Relaxed surfaces of KMg2V4Si8O24 (P2/m)

Miller indices refer to the conventional cell with roughly a = 5.3 Å, b = 9.0 Å, c = 10.2 Å, beta = 100.0°. A slab's termination, or an adsorbate's site, needn't be the most stable one. Unless it was free, the lattice is the bulk crystal's, which may come from another functional.

A (001) slab (2 K, 4 Mg, 48 O, 16 Si and 8 V atoms, net moment 0.2 μB), relaxed in r2SCAN with the first 39 atoms held:
78
Lattice="5.2879 0 0 0 9.02 0 0 0 33.842" pbc="T T F"
Mg 4.473 0 12.765
V 1.829 1.332 12.765
V 4.473 3.175 12.765
Mg 1.829 4.51 12.765
V 4.473 5.845 12.765
V 1.829 7.688 12.765
O 0.924 0 13.802
O 3.565 4.51 13.814
O 3.612 1.525 13.879
O 0.97 2.987 13.88
O 0.97 6.033 13.88
O 3.612 7.495 13.879
Si 3.612 1.51 15.503
Si 0.969 2.989 15.5
Si 0.969 6.031 15.5
Si 3.612 7.51 15.503
O 3.599 0 16.064
O 2.312 2.298 16.087
O 4.918 2.286 16.086
O 0.953 4.51 16.091
O 2.312 6.722 16.087
O 4.918 6.734 16.086
K 3.659 4.51 17.751
O 3.718 0 19.437
O 2.399 2.286 19.415
O 5.005 2.298 19.414
O 1.076 4.51 19.41
O 2.399 6.734 19.415
O 5.005 6.722 19.414
Si 3.705 1.51 19.998
Si 1.06 2.989 20.002
Si 1.06 6.031 20.002
Si 3.705 7.51 19.998
O 3.705 1.525 21.622
O 1.059 2.987 21.621
O 1.059 6.033 21.621
O 3.705 7.495 21.622
O 1.106 0 21.699
O 3.752 4.51 21.687
K 0.039 4.51 8.558
O 0.052 0 9.399
O 1.336 2.295 9.412
O 4.021 2.284 9.414
O 2.692 4.51 9.416
O 1.336 6.725 9.412
O 4.021 6.736 9.414
Si 0.037 1.491 10.025
Si 2.68 2.977 10.039
Si 2.68 6.043 10.039
Si 0.037 7.529 10.025
O 0.039 1.507 11.626
O 2.679 2.991 11.635
O 0.105 4.51 11.643
O 2.679 6.029 11.635
O 0.039 7.513 11.626
O 2.748 0 11.691
Mg 2.837 0 22.748
V 0.208 1.339 22.742
V 2.855 3.169 22.74
V 2.855 5.851 22.74
V 0.208 7.681 22.742
Mg 0.192 4.51 22.751
O 4.603 0 23.733
O 1.961 4.51 23.728
O 1.984 1.536 23.829
O 4.628 2.974 23.83
O 4.628 6.046 23.83
O 1.984 7.484 23.829
Si 1.982 1.519 25.478
Si 4.626 2.991 25.479
Si 4.626 6.029 25.479
Si 1.982 7.501 25.478
O 1.981 0 25.997
O 0.658 2.252 26.021
O 3.302 2.258 26.021
O 4.625 4.51 25.997
O 0.658 6.768 26.021
O 3.302 6.762 26.021

A (001) slab (4 K, 8 Mg, 96 O, 32 Si and 16 V atoms, net moment 0.3 μB), relaxed in r2SCAN:
156
Lattice="9.02 0 0 0 10.5757 0 0 0 35.5012" pbc="T T F"
K 4.51 10.539 8.391
O 2.287 1.266 9.442
O 6.733 1.266 9.442
O 4.51 2.547 9.448
O 2.263 3.932 9.435
O 6.757 3.932 9.435
O 0 5.245 9.449
O 2.258 6.576 9.438
O 6.762 6.576 9.438
O 4.51 7.945 9.449
O 2.292 9.243 9.442
O 6.728 9.243 9.442
O 0 10.533 9.447
Si 2.988 2.623 10.026
Si 6.032 2.623 10.026
Si 1.513 5.253 10.007
Si 7.507 5.253 10.007
Si 2.987 7.885 10.027
Si 6.033 7.885 10.027
Si 1.502 10.542 10.034
Si 7.518 10.542 10.034
O 2.984 2.615 11.646
O 6.036 2.615 11.646
O 1.529 5.252 11.637
O 7.491 5.252 11.637
O 2.985 7.896 11.647
O 6.036 7.896 11.647
O 0 2.558 11.726
O 4.51 5.205 11.733
O 0 7.858 11.724
O 1.514 10.542 11.652
O 4.51 10.494 11.681
O 7.506 10.542 11.652
Mg 0 6.113 12.745
Mg 4.51 8.762 12.749
Mg 0 0.827 12.777
V 3.174 0.827 12.756
V 5.846 0.827 12.756
V 1.332 3.472 12.754
Mg 4.51 3.465 12.767
V 7.688 3.472 12.754
V 3.174 6.112 12.76
V 5.846 6.112 12.76
V 1.332 8.755 12.766
V 7.688 8.755 12.766
O 4.51 1.731 13.809
O 0 4.377 13.789
O 4.51 7.023 13.803
O 0 9.662 13.806
O 1.527 1.689 13.876
O 7.493 1.689 13.876
O 2.985 4.329 13.878
O 6.035 4.329 13.878
O 1.524 6.97 13.873
O 7.496 6.97 13.873
O 2.99 9.617 13.872
O 6.03 9.617 13.872
Si 1.511 1.688 15.5
Si 7.509 1.688 15.5
Si 2.989 4.33 15.497
Si 6.031 4.33 15.497
Si 1.51 6.974 15.497
Si 7.511 6.974 15.497
Si 2.99 9.618 15.492
Si 6.03 9.618 15.492
O 2.286 0.38 16.08
O 6.734 0.38 16.08
O 0 1.7 16.059
O 2.298 2.987 16.086
O 6.722 2.987 16.086
O 4.51 4.347 16.088
O 2.285 5.669 16.083
O 6.735 5.669 16.083
O 0 6.988 16.059
O 2.299 8.274 16.078
O 6.721 8.274 16.078
O 4.51 9.633 16.086
K 4.51 1.626 17.749
K 4.51 6.92 17.752
O 2.299 0.272 19.423
O 6.721 0.272 19.423
O 0 1.558 19.442
O 2.285 2.878 19.418
O 6.735 2.878 19.418
O 4.51 4.2 19.413
O 2.298 5.56 19.415
O 6.722 5.56 19.415
O 0 6.847 19.442
O 2.286 8.167 19.421
O 6.734 8.167 19.421
O 4.51 9.489 19.415
Si 1.51 1.573 20.004
Si 7.511 1.573 20.004
Si 2.989 4.217 20.004
Si 6.031 4.217 20.004
Si 1.511 6.859 20.002
Si 7.509 6.859 20.002
Si 2.99 9.505 20.01
Si 6.03 9.505 20.01
O 1.524 1.577 21.628
O 7.496 1.577 21.628
O 2.985 4.217 21.623
O 6.035 4.217 21.623
O 1.527 6.857 21.625
O 7.493 6.857 21.625
O 2.99 9.506 21.629
O 6.03 9.506 21.629
O 4.51 1.524 21.698
O 0 4.169 21.712
O 4.51 6.816 21.692
O 0 9.46 21.695
V 3.174 2.435 22.741
V 5.846 2.435 22.741
V 1.332 5.074 22.747
Mg 4.51 5.082 22.734
V 7.688 5.074 22.747
Mg 0 7.719 22.724
V 3.174 7.719 22.745
V 5.846 7.719 22.745
V 1.332 10.367 22.735
V 7.688 10.367 22.735
Mg 0 2.434 22.756
Mg 4.51 10.36 22.752
O 0 0.689 23.777
O 4.51 3.342 23.768
O 0 5.988 23.775
O 1.514 8.58 23.85
O 4.51 8.628 23.82
O 7.506 8.58 23.85
O 2.985 0.651 23.854
O 6.036 0.651 23.854
O 1.529 3.295 23.864
O 7.491 3.295 23.864
O 2.984 5.931 23.855
O 6.036 5.931 23.855
Si 2.987 0.662 25.474
Si 6.033 0.662 25.474
Si 1.513 3.294 25.494
Si 7.507 3.294 25.494
Si 2.988 5.923 25.475
Si 6.032 5.923 25.475
Si 1.502 8.581 25.467
Si 7.518 8.581 25.467
O 4.51 0.602 26.052
O 2.258 1.97 26.063
O 6.762 1.97 26.063
O 0 3.301 26.052
O 2.263 4.615 26.066
O 6.757 4.615 26.066
O 4.51 6 26.054
O 2.287 7.281 26.059
O 6.733 7.281 26.059
O 0 8.589 26.055
O 2.292 9.879 26.059
O 6.728 9.879 26.059
K 4.51 8.583 27.11
